Relaxed crystal structures

PbSn2O6 (Pbcn), relaxed in r2SCAN:
{"group": "Pbcn", "cell": {"a": 14.501, "b": 5.823, "c": 5.309}, "sites": [["Pb", "4c", 0, 0.1812, 0.25], ["Sn", "8d", 0.1695, 0.3367, 0.7661], ["O", "8d", 0.0932, 0.4053, 0.4467], ["O", "8d", 0.0809, 0.1068, 0.9212], ["O", "8d", 0.2571, 0.1114, 0.5972]]}

PbGe2O6 (P321), relaxed in r2SCAN:
{"group": "P321", "cell": {"a": 8.493, "c": 4.605}, "sites": [["Pb", "3e", 0.3637, 0, 0], ["Ge", "3f", 0.6977, 0, 0.5], ["Ge", "1a", 0, 0, 0], ["Ge", "2d", "1/3", "2/3", 0.4926], ["O", "6g", 0.1058, 0.2094, 0.2383], ["O", "6g", 0.122, 0.5945, 0.2746], ["O", "6g", 0.2325, 0.449, 0.7097]]}

PbSn2O6 (P21/c), relaxed in r2SCAN:
{"group": "P2_1/c", "cell": {"a": 8.265, "b": 4.808, "c": 5.824, "beta": 102.94}, "sites": [["Pb", "2a", 0, 0, 0], ["Sn", "4e", 0.3398, -0.006, 0.7826], ["O", "4e", 0.1208, 0.2065, 0.7569], ["O", "4e", 0.2298, 0.7599, 0.0124], ["O", "4e", 0.4446, 0.2258, 0.0922]]}

PbSn2O6 (Pbcn), relaxed in r2SCAN:
{"group": "Pbcn", "cell": {"a": 4.819, "b": 17.477, "c": 5.324}, "sites": [["Pb", "4c", 0, 0.3901, 0.25], ["Sn", "4c", 0, 0.056, 0.25], ["Sn", "4c", 0, 0.722, 0.25], ["O", "8d", 0.2662, 0.1321, 0.4099], ["O", "8d", 0.2766, 0.4674, 0.4297], ["O", "8d", 0.2657, 0.7954, 0.4275]]}

PbSn2O6 (P321), relaxed in r2SCAN:
{"group": "P321", "cell": {"a": 9.092, "c": 4.741}, "sites": [["Pb", "3e", 0.3626, 0, 0], ["Sn", "3f", 0.6976, 0, 0.5], ["Sn", "1a", 0, 0, 0], ["Sn", "2d", "1/3", "2/3", 0.4955], ["O", "6g", 0.0989, 0.2174, 0.2357], ["O", "6g", 0.1147, 0.5841, 0.2643], ["O", "6g", 0.2228, 0.4451, 0.7248]]}
